Relaxed structures from a DFT study of the reaction SbH3(g) → SbH2* + H* (dissociative adsorption) at the two atoms of one dimer (bare Ge and bare Ge) on clean Si(001)-2×1

They can include metastable forms and reference structures, such as a clean host or a free molecule. Learned potentials proposed many of the starting structures, and made any amorphous part.

A slab (Ge2H35SbSi110), relaxed in r2SCAN+rVV10 with the first 64 atoms held:
148
Lattice="15.3748 0 0 0 15.3748 0 0 0 25" pbc="T T F"
H 1.922 0.789 6
H 5.766 0.789 6
H 9.609 0.789 6
H 13.453 0.789 6
H 1.922 3.055 6
H 5.766 3.055 6
H 9.609 3.055 6
H 13.453 3.055 6
H 1.922 4.633 6
H 5.766 4.633 6
H 9.609 4.633 6
H 13.453 4.633 6
H 1.922 6.899 6
H 5.766 6.899 6
H 9.609 6.899 6
H 13.453 6.899 6
H 1.922 8.476 6
H 5.766 8.476 6
H 9.609 8.476 6
H 13.453 8.476 6
H 1.922 10.742 6
H 5.766 10.742 6
H 9.609 10.742 6
H 13.453 10.742 6
H 1.922 12.32 6
H 5.766 12.32 6
H 9.609 12.32 6
H 13.453 12.32 6
H 1.922 14.586 6
H 5.766 14.586 6
H 9.609 14.586 6
H 13.453 14.586 6
Si 1.922 1.922 6.968
Si 5.766 1.922 6.968
Si 9.609 1.922 6.968
Si 13.453 1.922 6.968
Si 1.922 5.766 6.968
Si 5.766 5.766 6.968
Si 9.609 5.766 6.968
Si 13.453 5.766 6.968
Si 1.922 9.609 6.968
Si 5.766 9.609 6.968
Si 9.609 9.609 6.968
Si 13.453 9.609 6.968
Si 1.922 13.453 6.968
Si 5.766 13.453 6.968
Si 9.609 13.453 6.968
Si 13.453 13.453 6.968
Si 0 1.922 8.327
Si 3.844 1.922 8.327
Si 7.687 1.922 8.327
Si 11.531 1.922 8.327
Si 0 5.766 8.327
Si 3.844 5.766 8.327
Si 7.687 5.766 8.327
Si 11.531 5.766 8.327
Si 0 9.609 8.327
Si 3.844 9.609 8.327
Si 7.687 9.609 8.327
Si 11.531 9.609 8.327
Si 0 13.453 8.327
Si 3.844 13.453 8.327
Si 7.687 13.453 8.327
Si 11.531 13.453 8.327
Si 3.909 0 9.681
Si 7.674 0 9.685
Si 11.593 0 9.684
Si 15.356 0 9.686
Si 3.858 3.842 9.683
Si 7.633 3.845 9.686
Si 11.549 3.842 9.686
Si 15.31 3.842 9.681
Si 3.907 7.687 9.679
Si 7.671 7.687 9.683
Si 11.593 7.687 9.682
Si 15.353 7.687 9.685
Si 3.859 11.532 9.682
Si 7.633 11.53 9.686
Si 11.549 11.533 9.686
Si 15.31 11.532 9.681
Si 1.954 0 10.938
Si 9.64 0 10.947
Si 1.889 3.843 10.94
Si 1.951 7.688 10.934
Si 9.637 7.687 10.94
Si 1.889 11.531 10.94
Si 9.588 3.849 10.955
Si 9.588 11.525 10.954
Si 5.795 0 11.138
Si 13.479 0 11.145
Si 5.736 3.839 11.132
Si 13.426 3.842 11.142
Si 5.792 7.688 11.136
Si 13.477 7.688 11.144
Si 5.736 11.536 11.132
Si 13.426 11.533 11.142
Si 1.921 1.921 12.267
Si 9.608 1.922 12.277
Si 1.918 5.768 12.264
Si 9.61 5.774 12.273
Si 1.919 9.607 12.264
Si 9.611 9.6 12.273
Si 1.921 13.454 12.266
Si 9.608 13.452 12.276
Si 5.766 1.921 12.545
Si 5.762 5.759 12.535
Si 13.439 5.762 12.549
Si 5.762 9.615 12.534
Si 13.439 9.614 12.548
Si 5.766 13.454 12.545
Si 13.446 1.921 12.555
Si 13.446 13.454 12.555
Si 3.741 1.814 13.799
Si 11.421 1.813 13.817
Si 0.105 2.023 13.803
Si 7.785 2.024 13.808
Si 7.797 5.642 13.753
Si 0.1 5.661 13.798
Si 3.739 5.871 13.791
Si 11.421 5.879 13.816
Si 3.74 9.505 13.791
Si 11.421 9.498 13.816
Si 0.1 9.714 13.798
Si 7.798 9.732 13.753
Si 0.105 13.35 13.802
Si 7.786 13.349 13.808
Si 3.74 13.562 13.798
Si 11.42 13.564 13.817
Si 1.001 -0.001 14.537
Si 8.667 0 14.543
Si 2.858 3.843 14.53
Si 10.531 3.849 14.513
Si 0.985 7.687 14.541
Si 2.858 11.533 14.531
Si 10.531 11.528 14.513
Ge 8.495 7.687 14.803
Si 0.635 3.844 15.249
Si 8.307 3.854 15.235
Si 0.635 11.53 15.25
Si 8.307 11.519 15.235
Si 3.227 0.001 15.263
Si 10.888 0.001 15.27
Si 3.222 7.688 15.251
Ge 10.985 7.688 15.454
Sb 7.112 7.693 17.134
H 6.069 6.401 17.447
H 6.054 8.975 17.431
H 7.96 7.706 18.6

A slab (Ge2H35SbSi110), relaxed in r2SCAN+rVV10 with the first 64 atoms held:
148
Lattice="15.3748 0 0 0 15.3748 0 0 0 25" pbc="T T F"
H 1.922 0.789 6
H 5.766 0.789 6
H 9.609 0.789 6
H 13.453 0.789 6
H 1.922 3.055 6
H 5.766 3.055 6
H 9.609 3.055 6
H 13.453 3.055 6
H 1.922 4.633 6
H 5.766 4.633 6
H 9.609 4.633 6
H 13.453 4.633 6
H 1.922 6.899 6
H 5.766 6.899 6
H 9.609 6.899 6
H 13.453 6.899 6
H 1.922 8.476 6
H 5.766 8.476 6
H 9.609 8.476 6
H 13.453 8.476 6
H 1.922 10.742 6
H 5.766 10.742 6
H 9.609 10.742 6
H 13.453 10.742 6
H 1.922 12.32 6
H 5.766 12.32 6
H 9.609 12.32 6
H 13.453 12.32 6
H 1.922 14.586 6
H 5.766 14.586 6
H 9.609 14.586 6
H 13.453 14.586 6
Si 1.922 1.922 6.968
Si 5.766 1.922 6.968
Si 9.609 1.922 6.968
Si 13.453 1.922 6.968
Si 1.922 5.766 6.968
Si 5.766 5.766 6.968
Si 9.609 5.766 6.968
Si 13.453 5.766 6.968
Si 1.922 9.609 6.968
Si 5.766 9.609 6.968
Si 9.609 9.609 6.968
Si 13.453 9.609 6.968
Si 1.922 13.453 6.968
Si 5.766 13.453 6.968
Si 9.609 13.453 6.968
Si 13.453 13.453 6.968
Si 0 1.922 8.327
Si 3.844 1.922 8.327
Si 7.687 1.922 8.327
Si 11.531 1.922 8.327
Si 0 5.766 8.327
Si 3.844 5.766 8.327
Si 7.687 5.766 8.327
Si 11.531 5.766 8.327
Si 0 9.609 8.327
Si 3.844 9.609 8.327
Si 7.687 9.609 8.327
Si 11.531 9.609 8.327
Si 0 13.453 8.327
Si 3.844 13.453 8.327
Si 7.687 13.453 8.327
Si 11.531 13.453 8.327
Si 3.9 0.003 9.674
Si 15.359 0.002 9.68
Si 3.861 3.843 9.686
Si 7.63 3.845 9.689
Si 11.541 3.841 9.688
Si 15.31 3.843 9.68
Si 3.907 7.685 9.679
Si 7.676 7.692 9.697
Si 11.587 7.69 9.69
Si 15.36 7.685 9.684
Si 3.861 11.531 9.68
Si 7.632 11.529 9.684
Si 11.553 11.531 9.68
Si 15.317 11.532 9.676
Si 7.668 15.371 9.685
Si 11.59 15.373 9.684
Si 1.95 0.003 10.938
Si 1.889 3.847 10.94
Si 1.955 7.684 10.941
Si 1.894 11.529 10.937
Si 9.592 11.505 10.943
Si 9.582 3.858 10.962
Si 9.642 7.69 10.975
Si 9.636 15.373 10.951
Si 5.781 0.015 11.126
Si 13.484 0.01 11.133
Si 13.424 3.843 11.135
Si 5.737 3.852 11.143
Si 5.785 7.678 11.138
Si 13.483 7.677 11.136
Si 5.738 11.525 11.133
Si 13.432 11.532 11.128
Si 1.917 1.924 12.265
Si 9.606 1.919 12.28
Si 1.919 5.765 12.275
Si 9.591 5.77 12.303
Si 1.921 9.608 12.266
Si 9.598 9.621 12.313
Si 9.616 13.427 12.256
Si 1.919 13.453 12.258
Si 5.757 1.926 12.547
Si 13.45 1.925 12.549
Si 13.437 5.755 12.547
Si 5.748 9.603 12.537
Si 13.465 9.61 12.523
Si 5.726 13.465 12.514
Si 13.474 13.46 12.526
Si 5.775 5.764 12.563
Si 7.753 13.442 13.741
Si 3.73 1.82 13.801
Si 11.423 1.828 13.806
Si 0.102 2.031 13.803
Si 7.775 2.049 13.814
Si 0.09 5.649 13.796
Si 7.804 5.712 13.802
Si 3.741 5.873 13.806
Si 11.423 5.874 13.815
Si 3.733 9.497 13.804
Si 11.472 9.468 13.808
Si 7.766 9.579 13.778
Si 0.102 9.717 13.789
Si 0.111 13.348 13.797
Si 3.724 13.567 13.801
Si 11.455 13.58 13.779
Si 0.991 0.004 14.534
Si 8.696 0.045 14.531
Si 2.849 3.85 14.54
Si 10.523 3.858 14.517
Si 0.97 7.68 14.52
Si 2.849 11.529 14.529
Si 10.729 11.516 14.513
Si 8.384 11.526 14.942
Ge 8.392 7.664 15.075
Si 8.305 3.873 15.224
Si 3.214 0.006 15.264
Si 10.916 0.002 15.252
Si 0.622 3.844 15.263
Si 3.189 7.685 15.252
Si 0.624 11.529 15.253
Ge 10.944 7.68 15.416
H 8.054 11.572 16.395
H 5.621 7.761 16.62
Sb 7.155 7.804 17.408
H 7.161 6.095 17.549

A slab (Ge2H35SbSi110), relaxed in r2SCAN+rVV10 with the first 64 atoms held:
148
Lattice="15.3748 0 0 0 15.3748 0 0 0 25" pbc="T T F"
H 1.922 0.789 6
H 5.766 0.789 6
H 9.609 0.789 6
H 13.453 0.789 6
H 1.922 3.055 6
H 5.766 3.055 6
H 9.609 3.055 6
H 13.453 3.055 6
H 1.922 4.633 6
H 5.766 4.633 6
H 9.609 4.633 6
H 13.453 4.633 6
H 1.922 6.899 6
H 5.766 6.899 6
H 9.609 6.899 6
H 13.453 6.899 6
H 1.922 8.476 6
H 5.766 8.476 6
H 9.609 8.476 6
H 13.453 8.476 6
H 1.922 10.742 6
H 5.766 10.742 6
H 9.609 10.742 6
H 13.453 10.742 6
H 1.922 12.32 6
H 5.766 12.32 6
H 9.609 12.32 6
H 13.453 12.32 6
H 1.922 14.586 6
H 5.766 14.586 6
H 9.609 14.586 6
H 13.453 14.586 6
Si 1.922 1.922 6.968
Si 5.766 1.922 6.968
Si 9.609 1.922 6.968
Si 13.453 1.922 6.968
Si 1.922 5.766 6.968
Si 5.766 5.766 6.968
Si 9.609 5.766 6.968
Si 13.453 5.766 6.968
Si 1.922 9.609 6.968
Si 5.766 9.609 6.968
Si 9.609 9.609 6.968
Si 13.453 9.609 6.968
Si 1.922 13.453 6.968
Si 5.766 13.453 6.968
Si 9.609 13.453 6.968
Si 13.453 13.453 6.968
Si 0 1.922 8.327
Si 3.844 1.922 8.327
Si 7.687 1.922 8.327
Si 11.531 1.922 8.327
Si 0 5.766 8.327
Si 3.844 5.766 8.327
Si 7.687 5.766 8.327
Si 11.531 5.766 8.327
Si 0 9.609 8.327
Si 3.844 9.609 8.327
Si 7.687 9.609 8.327
Si 11.531 9.609 8.327
Si 0 13.453 8.327
Si 3.844 13.453 8.327
Si 7.687 13.453 8.327
Si 11.531 13.453 8.327
Si 3.908 0 9.679
Si 7.673 0 9.684
Si 11.595 0 9.682
Si 15.357 0 9.686
Si 3.857 3.842 9.682
Si 7.632 3.846 9.687
Si 11.547 3.843 9.687
Si 15.31 3.842 9.681
Si 3.907 7.687 9.679
Si 7.672 7.687 9.684
Si 11.594 7.688 9.682
Si 15.355 7.688 9.686
Si 3.858 11.532 9.683
Si 7.632 11.529 9.687
Si 11.547 11.532 9.687
Si 15.31 11.532 9.682
Si 1.953 0 10.938
Si 9.641 0.001 10.941
Si 1.889 3.843 10.94
Si 1.952 7.688 10.936
Si 9.64 7.69 10.941
Si 1.89 11.53 10.941
Si 9.585 3.852 10.957
Si 9.586 11.523 10.956
Si 5.794 0 11.135
Si 13.48 0 11.145
Si 5.734 3.839 11.131
Si 13.426 3.84 11.141
Si 5.792 7.688 11.135
Si 13.479 7.688 11.144
Si 5.735 11.533 11.133
Si 13.426 11.534 11.141
Si 1.921 1.92 12.267
Si 9.61 1.921 12.273
Si 1.918 5.767 12.264
Si 9.617 5.78 12.279
Si 1.92 9.606 12.268
Si 9.612 9.599 12.282
Si 1.921 13.454 12.266
Si 9.61 13.455 12.27
Si 5.764 1.92 12.542
Si 5.758 5.759 12.532
Si 13.442 5.76 12.547
Si 5.762 9.613 12.537
Si 13.443 9.615 12.548
Si 5.764 13.454 12.541
Si 13.447 1.92 12.555
Si 13.448 13.454 12.556
Si 3.74 1.812 13.8
Si 11.42 1.813 13.815
Si 0.105 2.023 13.804
Si 7.785 2.022 13.8
Si 7.789 5.642 13.756
Si 0.1 5.656 13.797
Si 3.738 5.866 13.793
Si 11.431 5.881 13.822
Si 3.742 9.502 13.797
Si 11.429 9.496 13.82
Si 0.101 9.715 13.8
Si 7.79 9.728 13.768
Si 0.107 13.349 13.804
Si 7.785 13.353 13.797
Si 3.741 13.562 13.796
Si 11.42 13.564 13.812
Si 1.003 -0.001 14.538
Si 8.665 0 14.54
Si 2.854 3.839 14.532
Si 10.536 3.851 14.514
Si 0.978 7.685 14.537
Si 2.861 11.532 14.53
Si 10.532 11.527 14.507
Ge 8.534 7.684 14.76
Si 8.308 3.852 15.224
Si 3.211 7.683 15.247
Si 8.309 11.528 15.228
Si 10.887 0 15.27
Si 0.631 3.842 15.254
Si 0.641 11.529 15.254
Si 3.229 15.373 15.263
Ge 11.002 7.69 15.461
H 7.638 7.414 16.356
H 6.135 9.361 16.683
Sb 6.468 7.954 17.597
H 7.742 8.775 18.406
